Relaxed structures: F-43m GaP(110) on P3221 SiO2(10-10)

4 cells of GaP(110) on 3 of SiO2(10-10), with [001] along [0001]; the film is strained by −0.9% and −4.9% in the plane and +1.4% along its normal. The learned potential PET-MAD placed the film on the substrate, for up to three pairs of terminations. DFT then relaxed up to 6 Å on each side of the interface, with the rest of the substrate held and the rest of the film rigid, and the same atoms of each slab alone.

The interface (40 Ga, 90 O, 40 P and 45 Si atoms), relaxed in r2SCAN+rVV10:
215
Lattice="0 5.3827 0 -14.622 0 0 0 0 53.76" pbc="T T F"
O -13.638 3.945 7.076
O -8.764 3.945 7.076
O -3.89 3.945 7.076
O -11.87 0.761 7.315
O -6.996 0.761 7.315
O -2.122 0.761 7.315
Si -13.154 5.165 7.865
Si -8.28 5.165 7.865
Si -3.406 5.165 7.865
Si -10.784 1.584 8.083
Si -5.91 1.584 8.083
Si -1.036 1.584 8.083
O -14.216 1.032 8.172
O -9.342 1.032 8.172
O -4.468 1.032 8.172
O -11.064 2.802 9.027
O -6.19 2.802 9.027
O -1.316 2.802 9.027
O -12.652 4.863 9.43
O -7.778 4.863 9.43
O -2.904 4.863 9.43
Si -11.986 3.586 10.125
Si -7.112 3.586 10.125
Si -2.238 3.586 10.125
O -12.996 2.469 10.7
O -8.122 2.469 10.7
O -3.248 2.469 10.7
O -11.05 4.16 11.311
O -6.176 4.16 11.311
O -1.302 4.16 11.311
O -10.09 1.18 11.834
O -5.216 1.18 11.834
O -0.342 1.18 11.834
Si -13.493 1.802 12.079
Si -8.619 1.802 12.079
Si -3.745 1.802 12.079
Si -11.053 0 12.38
Si -6.179 0 12.38
Si -1.305 0 12.38
O -12.53 0.604 12.606
O -7.656 0.604 12.606
O -2.782 0.604 12.606
O -13.515 2.984 13.174
O -8.641 2.984 13.174
O -3.767 2.984 13.174
O -10.51 4.779 13.772
O -5.636 4.779 13.772
O -0.762 4.779 13.772
Si -14.449 3.588 14.341
Si -9.575 3.588 14.341
Si -4.701 3.588 14.341
O -10.51 2.398 14.909
O -5.636 2.398 14.909
O -0.762 2.398 14.909
O -13.515 4.193 15.507
O -8.641 4.193 15.507
O -3.767 4.193 15.507
O -12.53 1.19 16.075
O -7.656 1.19 16.075
O -2.782 1.19 16.075
Si -11.053 1.794 16.301
Si -6.179 1.794 16.301
Si -1.305 1.794 16.301
Si -13.49 0 16.601
Si -8.616 0 16.601
Si -3.742 0 16.601
O -10.093 0.604 16.827
O -5.219 0.604 16.827
O -0.345 0.604 16.827
O -11.078 2.984 17.395
O -6.204 2.984 17.395
O -1.33 2.984 17.395
O -12.947 4.779 17.993
O -8.073 4.779 17.993
O -3.199 4.779 17.993
Si -12.012 3.588 18.562
Si -7.138 3.588 18.562
Si -2.264 3.588 18.562
O -12.947 2.398 19.13
O -8.073 2.398 19.13
O -3.199 2.398 19.13
O -11.078 4.193 19.728
O -6.204 4.193 19.728
O -1.33 4.193 19.728
O -10.093 1.19 20.296
O -5.219 1.19 20.296
O -0.345 1.19 20.296
Si -13.49 1.794 20.522
Si -8.616 1.794 20.522
Si -3.742 1.794 20.522
Si -11.053 0 20.822
Si -6.179 0 20.822
Si -1.305 0 20.822
O -12.53 0.604 21.048
O -7.656 0.604 21.048
O -2.782 0.604 21.048
O -13.515 2.984 21.616
O -8.641 2.984 21.616
O -3.767 2.984 21.616
O -5.629 4.748 22.211
O -10.519 4.803 22.217
O -0.748 4.808 22.219
Si -14.384 3.657 22.768
Si -9.502 3.684 22.769
Si -4.574 3.695 22.862
O -0.646 2.458 23.376
O -10.371 2.551 23.504
O -8.443 4.41 23.725
O -13.341 4.297 23.812
O -3.541 4.522 23.799
O -5.377 2.664 23.854
O -12.358 1.254 24.586
O -7.346 1.153 24.756
O -2.571 1.439 24.764
Si -1.029 1.901 24.83
Si -10.889 1.861 24.853
Si -13.319 0.018 24.979
Si -8.45 0.005 24.997
Si -3.415 0.099 25.102
Si -5.925 1.831 25.143
O -0.175 0.594 25.233
O -9.904 0.65 25.25
O -4.885 0.648 25.538
O -0.693 3.091 25.876
O -10.908 2.959 26.045
O -8.182 4.446 26.265
O -12.831 4.704 26.339
O -2.682 4.666 26.287
O -6.223 2.738 26.486
Si -12.001 3.539 27.096
Si -1.636 3.675 27.066
Si -7.584 3.301 27.221
O -8.574 2.112 27.618
O -12.91 2.358 27.656
O -2.325 2.434 27.784
P -0.493 4.964 28.686
Ga -13.13 0.93 28.808
Ga -9.25 0.876 28.832
P -3.986 4.848 28.81
P -11.234 4.893 28.779
Ga -2.304 1.052 29.025
P -7.537 4.702 29.038
Ga -5.718 0.641 29.445
Ga -0.386 3.702 30.738
P -9.542 2.119 30.844
P -13.204 2.219 30.809
Ga -11.335 3.603 30.788
Ga -3.988 3.741 30.865
P -5.821 2.29 30.999
P -2.196 2.297 30.966
Ga -7.745 3.527 31.021
Ga -9.555 0.909 32.848
Ga -13.173 0.966 32.803
P -11.366 4.88 32.788
P -0.354 4.916 32.785
Ga -5.832 0.915 32.888
Ga -2.169 0.952 32.854
P -7.697 4.931 32.866
P -4.002 4.935 32.871
P -13.168 2.233 34.788
P -9.512 2.233 34.788
P -5.857 2.233 34.788
P -2.201 2.233 34.788
Ga -11.34 3.63 34.788
Ga -7.684 3.63 34.788
Ga -4.029 3.63 34.788
Ga -0.373 3.63 34.788
Ga -13.168 0.938 36.736
Ga -9.512 0.938 36.736
Ga -5.857 0.938 36.736
Ga -2.201 0.938 36.736
P -11.34 4.925 36.736
P -7.685 4.925 36.736
P -4.029 4.925 36.736
P -0.374 4.925 36.736
P -13.168 2.233 38.683
P -9.512 2.233 38.683
P -5.857 2.233 38.683
P -2.201 2.233 38.683
Ga -11.34 3.63 38.683
Ga -7.684 3.63 38.683
Ga -4.029 3.63 38.683
Ga -0.373 3.63 38.683
Ga -13.168 0.938 40.631
Ga -9.512 0.938 40.631
Ga -5.857 0.938 40.631
Ga -2.201 0.938 40.631
P -11.34 4.925 40.631
P -7.685 4.925 40.631
P -4.029 4.925 40.631
P -0.374 4.925 40.631
Ga -11.339 3.612 42.547
Ga -7.684 3.612 42.547
Ga -4.028 3.612 42.547
Ga -0.373 3.612 42.547
P -13.169 2.209 42.596
P -9.513 2.209 42.596
P -5.858 2.209 42.596
P -2.202 2.209 42.596
P -11.342 4.923 44.49
P -7.687 4.923 44.49
P -4.031 4.923 44.49
P -0.376 4.923 44.49
Ga -13.168 0.944 44.607
Ga -9.513 0.944 44.607
Ga -5.857 0.944 44.607
Ga -2.202 0.944 44.607
Ga -11.344 3.242 46.063
Ga -7.689 3.242 46.063
Ga -4.033 3.242 46.063
Ga -0.378 3.242 46.063
P -13.173 2.059 46.703
P -9.517 2.059 46.703
P -5.862 2.059 46.703
P -2.206 2.059 46.703

The strained slab of F-43m GaP(110) alone (40 Ga and 40 P atoms), relaxed in r2SCAN+rVV10:
80
Lattice="0 5.3827 0 -14.622 0 0 0 0 32" pbc="T T F"
P -12.331 5.062 6.996
P -8.676 5.062 6.995
P -5.02 5.062 6.996
P -1.364 5.062 6.995
Ga -14.159 3.879 7.644
Ga -10.503 3.879 7.644
Ga -6.848 3.879 7.644
Ga -3.192 3.879 7.644
Ga -12.33 0.781 9.094
Ga -8.675 0.781 9.094
Ga -5.019 0.781 9.094
Ga -1.364 0.781 9.094
P -14.158 2.189 9.207
P -10.502 2.189 9.207
P -6.847 2.189 9.207
P -3.191 2.189 9.207
P -12.33 4.906 11.106
P -8.675 4.906 11.106
P -5.019 4.906 11.106
P -1.364 4.906 11.106
Ga -14.158 3.499 11.155
Ga -10.502 3.499 11.155
Ga -6.847 3.499 11.155
Ga -3.192 3.499 11.155
Ga -12.331 0.794 13.079
Ga -8.675 0.794 13.079
Ga -5.02 0.794 13.079
Ga -1.364 0.794 13.079
P -14.159 2.19 13.079
P -10.503 2.19 13.079
P -6.848 2.19 13.079
P -3.192 2.19 13.079
Ga -14.159 3.485 15.027
Ga -10.503 3.485 15.027
Ga -6.848 3.485 15.027
Ga -3.192 3.485 15.027
P -12.331 4.882 15.027
P -8.676 4.882 15.027
P -5.02 4.882 15.027
P -1.365 4.882 15.027
Ga -12.331 0.794 16.974
Ga -8.675 0.794 16.974
Ga -5.02 0.794 16.974
Ga -1.364 0.794 16.974
P -14.159 2.19 16.974
P -10.503 2.19 16.974
P -6.848 2.19 16.974
P -3.192 2.19 16.974
Ga -14.159 3.485 18.922
Ga -10.503 3.485 18.922
Ga -6.848 3.485 18.922
Ga -3.192 3.485 18.922
P -12.331 4.882 18.922
P -8.676 4.882 18.922
P -5.02 4.882 18.922
P -1.365 4.882 18.922
Ga -12.33 0.811 20.838
Ga -8.675 0.811 20.838
Ga -5.019 0.811 20.838
Ga -1.364 0.811 20.838
P -14.16 2.215 20.887
P -10.504 2.215 20.887
P -6.849 2.215 20.887
P -3.193 2.215 20.887
P -12.333 4.883 22.781
P -8.678 4.883 22.781
P -5.022 4.883 22.781
P -1.366 4.883 22.781
Ga -14.159 3.48 22.898
Ga -10.504 3.48 22.898
Ga -6.848 3.48 22.898
Ga -3.193 3.48 22.898
Ga -12.335 1.181 24.354
Ga -8.68 1.181 24.354
Ga -5.024 1.181 24.354
Ga -1.369 1.181 24.354
P -14.164 2.364 24.994
P -10.508 2.364 24.994
P -6.853 2.364 24.994
P -3.197 2.364 24.994

The interface (40 Ga, 90 O, 40 P and 45 Si atoms), relaxed in r2SCAN+rVV10:
215
Lattice="0 5.3827 0 -14.622 0 0 0 0 53.76" pbc="T T F"
O -10.149 4.505 6.714
O -5.275 4.505 6.714
O -0.401 4.505 6.714
Si -9.779 3.753 7.965
Si -4.905 3.753 7.965
Si -0.031 3.753 7.965
O -10.487 2.419 8.507
O -5.613 2.419 8.507
O -0.739 2.419 8.507
O -13.547 4.196 9.061
O -8.673 4.196 9.061
O -3.799 4.196 9.061
O -12.494 1.178 9.651
O -7.62 1.178 9.651
O -2.746 1.178 9.651
Si -11.027 1.794 9.897
Si -6.153 1.794 9.897
Si -1.279 1.794 9.897
Si -13.462 5.38 10.172
Si -8.588 5.38 10.172
Si -3.714 5.38 10.172
O -10.067 0.599 10.403
O -5.193 0.599 10.403
O -0.319 0.599 10.403
O -11.06 2.972 10.999
O -6.186 2.972 10.999
O -1.312 2.972 10.999
O -12.926 4.76 11.556
O -8.052 4.76 11.556
O -3.178 4.76 11.556
Si -12.003 3.579 12.159
Si -7.129 3.579 12.159
Si -2.255 3.579 12.159
O -12.946 2.396 12.723
O -8.072 2.396 12.723
O -3.198 2.396 12.723
O -11.078 4.193 13.324
O -6.204 4.193 13.324
O -1.33 4.193 13.324
O -10.093 1.19 13.892
O -5.219 1.19 13.892
O -0.345 1.19 13.892
Si -13.49 1.794 14.118
Si -8.616 1.794 14.118
Si -3.742 1.794 14.118
Si -11.053 0 14.418
Si -6.179 0 14.418
Si -1.305 0 14.418
O -12.53 0.604 14.644
O -7.656 0.604 14.644
O -2.782 0.604 14.644
O -13.515 2.984 15.213
O -8.641 2.984 15.213
O -3.767 2.984 15.213
O -10.51 4.779 15.81
O -5.636 4.779 15.81
O -0.762 4.779 15.81
Si -14.449 3.588 16.379
Si -9.575 3.588 16.379
Si -4.701 3.588 16.379
O -10.51 2.398 16.947
O -5.636 2.398 16.947
O -0.762 2.398 16.947
O -13.515 4.193 17.545
O -8.641 4.193 17.545
O -3.767 4.193 17.545
O -12.53 1.19 18.113
O -7.656 1.19 18.113
O -2.782 1.19 18.113
Si -11.053 1.794 18.339
Si -6.179 1.794 18.339
Si -1.305 1.794 18.339
Si -13.49 0 18.639
Si -8.616 0 18.639
Si -3.742 0 18.639
O -10.093 0.604 18.865
O -5.219 0.604 18.865
O -0.345 0.604 18.865
O -11.078 2.984 19.434
O -6.204 2.984 19.434
O -1.33 2.984 19.434
O -12.947 4.779 20.032
O -8.073 4.779 20.032
O -3.199 4.779 20.032
Si -12.012 3.588 20.6
Si -7.138 3.588 20.6
Si -2.264 3.588 20.6
O -12.947 2.398 21.168
O -8.073 2.398 21.168
O -3.199 2.398 21.168
O -11.078 4.193 21.766
O -6.204 4.193 21.766
O -1.33 4.193 21.766
O -10.093 1.19 22.334
O -5.219 1.19 22.334
O -0.345 1.19 22.334
Si -13.49 1.794 22.56
Si -8.616 1.794 22.56
Si -3.742 1.794 22.56
Si -6.176 0.009 22.844
Si -11.044 0.003 22.852
Si -1.294 5.378 22.865
O -12.522 0.603 23.077
O -7.659 0.595 23.08
O -2.772 0.604 23.079
O -8.608 2.993 23.629
O -3.787 2.922 23.731
O -13.634 2.88 23.763
O -10.444 4.791 24.218
O -5.53 4.852 24.205
O -0.744 4.787 24.264
Si -9.591 3.54 24.772
Si -4.777 3.579 24.829
Si -14.529 3.566 24.927
O -10.638 2.379 25.169
O -5.954 2.548 25.225
O -0.988 2.588 25.655
O -8.647 3.991 26.022
O -13.468 4.166 26.029
O -3.894 4.055 26.134
O -8.032 1.156 26.235
O -12.693 1.373 26.433
Si -6.548 1.768 26.503
Si -11.113 1.718 26.559
O -5.6 0.478 26.68
O -10.443 0.253 26.78
O -2.967 1.088 26.828
Si -8.867 5.332 26.902
Si -13.483 0.085 26.994
Si -1.467 1.742 26.969
O -0.399 0.527 27.067
Si -4.139 5.367 27.081
O -10.677 2.583 27.793
O -6.538 2.582 27.839
O -1.431 2.68 28.305
P -12.624 4.815 29.056
P -8.623 4.892 29.116
Ga -10.607 3.629 29.242
P -4.669 4.73 29.217
Ga -6.696 3.601 29.294
Ga -2.767 3.46 29.623
Ga -14.567 3.606 29.579
P -1.443 5.261 29.573
Ga -12.411 0.797 31.068
Ga -4.927 0.764 31.142
Ga -8.672 0.887 31.089
P -10.563 2.224 31.142
P -6.772 2.196 31.177
P -14.189 2.198 31.359
P -3.152 2.152 31.445
Ga -1.347 0.784 31.6
P -12.291 4.949 33.124
P -8.674 4.914 33.091
Ga -10.503 3.48 33.157
Ga -6.849 3.471 33.167
P -5.056 4.924 33.167
Ga -14.066 3.513 33.254
Ga -3.252 3.533 33.275
P -1.341 4.785 33.377
Ga -12.324 0.803 35.154
Ga -8.668 0.803 35.154
Ga -5.013 0.803 35.154
Ga -1.357 0.803 35.154
P -14.152 2.199 35.154
P -10.496 2.199 35.154
P -6.841 2.199 35.154
P -3.185 2.199 35.154
Ga -14.151 3.494 37.102
Ga -10.496 3.494 37.102
Ga -6.84 3.494 37.102
Ga -3.185 3.494 37.102
P -12.324 4.891 37.102
P -8.668 4.891 37.102
P -5.013 4.891 37.102
P -1.357 4.891 37.102
Ga -12.324 0.803 39.05
Ga -8.668 0.803 39.05
Ga -5.013 0.803 39.05
Ga -1.357 0.803 39.05
P -14.152 2.199 39.049
P -10.496 2.199 39.049
P -6.841 2.199 39.049
P -3.185 2.199 39.049
Ga -14.151 3.494 40.997
Ga -10.496 3.494 40.997
Ga -6.84 3.494 40.997
Ga -3.185 3.494 40.997
P -12.324 4.891 40.997
P -8.668 4.891 40.997
P -5.013 4.891 40.997
P -1.357 4.891 40.997
Ga -12.323 0.82 42.914
Ga -8.668 0.82 42.914
Ga -5.012 0.82 42.914
Ga -1.357 0.82 42.914
P -14.152 2.224 42.962
P -10.497 2.224 42.962
P -6.841 2.224 42.962
P -3.186 2.224 42.962
P -12.326 4.892 44.856
P -8.67 4.892 44.856
P -5.015 4.892 44.856
P -1.359 4.892 44.856
Ga -14.152 3.489 44.974
Ga -10.496 3.489 44.974
Ga -6.841 3.489 44.974
Ga -3.185 3.489 44.974
Ga -12.328 1.19 46.429
Ga -8.672 1.19 46.429
Ga -5.017 1.19 46.429
Ga -1.361 1.19 46.429
P -14.156 2.373 47.07
P -10.501 2.373 47.07
P -6.845 2.373 47.07
P -3.19 2.373 47.07
